Relaxed structures from a DFT study of N on Ge's site next to interstitial F in Ge (Fd-3m); at the measured lattice

They can include metastable forms, forms that only their symmetry keeps from distorting, and reference structures, such as a clean host or a free molecule. Many lattices were held, and may come from another functional. Learned potentials proposed many of the starting structures, and made any amorphous part.

A supercell with the defect (1 F, 215 Ge and 1 N atoms), relaxed in r2SCAN:
217
Lattice="-16.9712 0.0001 0 -0.0001 16.9732 0 0 0 -16.9735" pbc="T T T"
Ge -2.067 9.262 -16.622
Ge -16.257 0.714 -16.257
Ge -4.943 0.69 -16.271
Ge -10.562 0.757 -16.253
Ge -13.445 3.549 -16.267
Ge -7.767 3.548 -16.266
Ge -2.129 3.532 -16.279
Ge -4.971 6.345 -16.276
Ge -16.275 6.356 -16.273
Ge -10.625 6.372 -16.269
Ge -13.464 9.225 -16.263
Ge -7.789 9.19 -16.278
Ge -10.601 12.032 -16.257
Ge -4.97 12.018 -16.27
Ge -2.105 14.824 -16.279
Ge -7.773 14.851 -16.269
Ge -13.305 14.983 -16.213
Ge -15.881 12.327 -16
Ge -0.698 7.893 -14.995
Ge -3.442 10.614 -14.991
Ge -12.013 2.148 -14.851
Ge -6.348 2.124 -14.861
Ge -0.71 2.128 -14.857
Ge -14.86 4.956 -14.854
Ge -9.192 4.965 -14.862
Ge -3.529 4.961 -14.868
Ge -12.042 7.79 -14.865
Ge -6.36 7.784 -14.872
Ge -9.189 10.61 -14.854
Ge -6.371 13.435 -14.854
Ge -3.526 16.245 -14.865
Ge -11.972 13.469 -14.823
Ge -0.685 13.489 -14.806
Ge -14.822 16.309 -14.827
Ge -9.168 16.283 -14.85
Ge -14.716 10.644 -14.716
Ge -2.111 6.443 -13.521
Ge -16.265 9.221 -13.464
Ge -4.886 9.201 -13.517
Ge -2.103 12.009 -13.47
Ge -13.42 0.743 -13.411
Ge -7.759 0.715 -13.432
Ge -2.115 0.694 -13.448
Ge -16.273 3.545 -13.439
Ge -4.934 3.539 -13.446
Ge -10.602 3.556 -13.433
Ge -13.447 6.373 -13.443
Ge -7.775 6.377 -13.447
Ge -10.618 9.2 -13.447
Ge -7.774 12.018 -13.435
Ge -4.945 14.84 -13.446
Ge -16.228 14.888 -13.4
Ge -10.568 14.874 -13.412
Ge -13.337 12.072 -13.336
Ge -0.715 4.996 -12.068
Ge -3.531 7.787 -12.052
Ge -6.326 10.601 -12.065
Ge -14.852 2.146 -12.009
Ge -9.185 2.132 -12.025
Ge -3.525 2.116 -12.037
Ge -12.024 4.97 -12.023
Ge -6.362 4.951 -12.041
Ge -14.862 7.792 -12.041
Ge -9.198 7.786 -12.039
Ge -11.966 10.613 -11.968
Ge -0.698 10.618 -12.031
Ge -9.168 13.441 -12.006
Ge -3.524 13.423 -12.047
Ge -14.826 13.461 -11.983
Ge -12.008 16.281 -12.009
Ge -6.344 16.266 -12.023
Ge -0.696 16.283 -12.007
Ge -16.258 0.718 -10.592
Ge -10.598 0.719 -10.596
Ge -4.933 0.705 -10.608
Ge -7.775 3.543 -10.611
Ge -2.117 3.546 -10.635
Ge -13.436 3.555 -10.598
Ge -16.27 6.375 -10.62
Ge -10.613 6.382 -10.607
Ge -4.949 6.366 -10.63
Ge -13.448 9.204 -10.611
Ge -7.773 9.196 -10.632
Ge -2.122 9.196 -10.627
Ge -16.261 12.028 -10.602
Ge -10.574 12.034 -10.568
Ge -4.942 12.017 -10.623
Ge -2.114 14.838 -10.619
Ge -13.42 14.872 -10.574
Ge -7.758 14.855 -10.597
Ge -12.025 2.132 -9.186
Ge -6.364 2.113 -9.204
Ge -0.713 2.125 -9.191
Ge -3.54 4.943 -9.215
Ge -14.859 4.966 -9.191
Ge -9.204 4.954 -9.202
Ge -12.037 7.789 -9.195
Ge -6.373 7.775 -9.215
Ge -0.717 7.781 -9.207
Ge -14.859 10.609 -9.185
Ge -9.179 10.605 -9.175
Ge -3.537 10.601 -9.207
Ge -12.014 13.439 -9.17
Ge -6.347 13.429 -9.191
Ge -0.711 13.43 -9.188
Ge -14.85 16.275 -9.17
Ge -9.185 16.266 -9.186
Ge -3.524 16.253 -9.2
Ge -13.435 0.716 -7.76
Ge -7.774 0.703 -7.771
Ge -2.115 0.676 -7.764
Ge -16.271 3.537 -7.779
Ge -10.615 3.544 -7.771
Ge -4.953 3.523 -7.79
Ge -13.448 6.381 -7.769
Ge -7.793 6.364 -7.788
Ge -2.131 6.351 -7.801
Ge -16.282 9.19 -7.778
Ge -10.641 9.201 -7.76
Ge -4.965 9.185 -7.801
Ge -13.446 12.022 -7.766
Ge -7.769 12.019 -7.769
Ge -2.128 12.007 -7.778
Ge -16.271 14.844 -7.768
Ge -4.932 14.843 -7.773
Ge -10.601 14.855 -7.759
Ge -14.859 2.127 -6.353
Ge -9.203 2.116 -6.364
Ge -3.538 2.101 -6.374
Ge -6.378 4.938 -6.378
Ge -0.722 4.944 -6.374
Ge -12.038 4.957 -6.363
Ge -14.867 7.79 -6.351
Ge -9.216 7.778 -6.37
Ge -3.563 7.753 -6.406
Ge -6.37 10.592 -6.372
Ge -0.724 10.593 -6.357
Ge -14.862 13.432 -6.355
Ge -9.189 13.43 -6.352
Ge -3.526 13.424 -6.352
Ge -6.36 16.25 -6.366
Ge -12.074 10.604 -6.318
Ge -0.714 16.218 -6.319
Ge -12.023 16.268 -6.347
Ge -2.13 3.515 -4.963
Ge -4.968 6.348 -4.966
Ge -16.281 6.354 -4.961
Ge -7.803 9.188 -4.96
Ge -2.166 9.153 -4.988
Ge -4.967 12.011 -4.966
Ge -16.267 0.693 -4.941
Ge -10.612 0.708 -4.933
Ge -4.948 0.685 -4.949
Ge -13.448 3.548 -4.937
Ge -7.792 3.526 -4.95
Ge -10.634 6.371 -4.945
Ge -13.531 9.213 -4.862
Ge -16.275 12.013 -4.946
Ge -10.624 12.022 -4.943
Ge -13.445 14.844 -4.942
Ge -7.771 14.843 -4.938
Ge -2.106 14.763 -4.863
Ge -3.562 4.912 -3.562
Ge -0.767 7.738 -3.576
Ge -6.403 7.756 -3.561
Ge -3.586 10.557 -3.584
Ge -12.036 2.127 -3.53
Ge -6.371 2.102 -3.542
Ge -0.716 2.108 -3.538
Ge -9.216 4.947 -3.54
Ge -14.868 4.966 -3.529
Ge -12.057 7.791 -3.526
Ge -9.21 10.604 -3.538
Ge -12.04 13.427 -3.525
Ge -6.358 13.418 -3.532
Ge -14.859 16.25 -3.524
Ge -3.53 16.238 -3.529
Ge -9.193 16.255 -3.532
Ge -15.002 10.618 -3.405
Ge -0.698 13.291 -3.406
Ge -2.165 6.326 -2.157
Ge -4.991 9.157 -2.157
Ge -13.446 0.707 -2.112
Ge -7.768 0.683 -2.116
Ge -2.12 0.687 -2.119
Ge -16.282 3.535 -2.126
Ge -4.964 3.514 -2.129
Ge -10.638 3.556 -2.112
Ge -7.803 6.355 -2.127
Ge -13.533 6.452 -2.103
Ge -10.629 9.197 -2.119
Ge -13.466 12.033 -2.086
Ge -7.788 12.009 -2.124
Ge -16.257 14.826 -2.087
Ge -10.612 14.844 -2.116
Ge -4.881 14.765 -2.113
Ge -16.662 9.282 -2.024
Ge -2.06 11.644 -2.034
N -1.394 9.955 -1.335
Ge -3.59 7.729 -0.757
Ge -14.858 2.134 -0.709
Ge -9.17 2.149 -0.711
Ge -3.537 2.108 -0.716
Ge -6.371 4.946 -0.725
Ge -12.074 5.001 -0.713
Ge -0.726 4.954 -0.723
Ge -9.209 7.781 -0.714
Ge -15.005 7.906 -0.693
Ge -12.027 10.624 -0.698
Ge -6.367 10.595 -0.722
Ge -3.436 13.297 -0.701
Ge -9.188 13.437 -0.708
Ge -14.675 13.617 -0.669
Ge -6.323 16.221 -0.716
Ge -11.946 16.342 -0.71
Ge -0.694 16.263 -0.698
F -16.556 11.247 -0.296
